Relaxed crystal structures

MgSn2O3 (Cmcm), relaxed in r2SCAN+rVV10:
{"group": "Cmcm", "cell": {"a": 13.755, "b": 4.975, "c": 5.589}, "sites": [["Mg", "4c", 0, 0.1697, 0.25], ["Sn", "8g", 0.1442, 0.7175, 0.25], ["O", "4c", 0, 0.5659, 0.25], ["O", "8e", 0.0965, 0, 0]]}

CaGe2O3 (Pnma), relaxed in r2SCAN+rVV10:
{"group": "Pnma", "cell": {"a": 5.413, "b": 13.251, "c": 5.348}, "sites": [["Ca", "4c", 0.2381, 0.25, 0.0164], ["Ge", "8d", 0.2392, 0.6062, -0.0215], ["O", "4c", 0.2836, 0.25, 0.5908], ["O", "8d", 0.0028, 0.6379, 0.7312]]}

SrGe2O3 (Cmcm), relaxed in r2SCAN+rVV10:
{"group": "Cmcm", "cell": {"a": 13.252, "b": 5.764, "c": 5.502}, "sites": [["Sr", "4c", 0, 0.2478, 0.25], ["Ge", "8g", 0.1441, 0.7096, 0.25], ["O", "4c", 0, 0.8175, 0.25], ["O", "8e", 0.3843, 0, 0]]}

SrSn2O3 (Pnma), relaxed in r2SCAN+rVV10:
{"group": "Pnma", "cell": {"a": 5.809, "b": 14.104, "c": 5.732}, "sites": [["Sr", "4c", 0.2475, 0.25, 0.0207], ["Sn", "8d", 0.2482, 0.6026, -0.0118], ["O", "4c", 0.2569, 0.25, 0.5893], ["O", "8d", 0.0008, 0.6378, 0.7467]]}

BaSn2O3 (Cmcm), relaxed in r2SCAN+rVV10:
{"group": "Cmcm", "cell": {"a": 14.01, "b": 6.138, "c": 5.965}, "sites": [["Ba", "4c", 0, 0.2523, 0.25], ["Sn", "8g", 0.1482, 0.7187, 0.25], ["O", "4c", 0, 0.8165, 0.25], ["O", "8e", 0.3839, 0, 0]]}

BaSn2O3 (C2/c), relaxed in r2SCAN+rVV10:
{"group": "C2/c", "cell": {"a": 5.642, "b": 10.742, "c": 8.091, "beta": 91.18}, "sites": [["Ba", "4e", 0, 0.0125, 0.25], ["Sn", "8f", 0.0044, 0.3247, 0.5049], ["O", "4e", 0, 0.6266, 0.25], ["O", "8f", 0.1337, 0.1419, 0.5195]]}
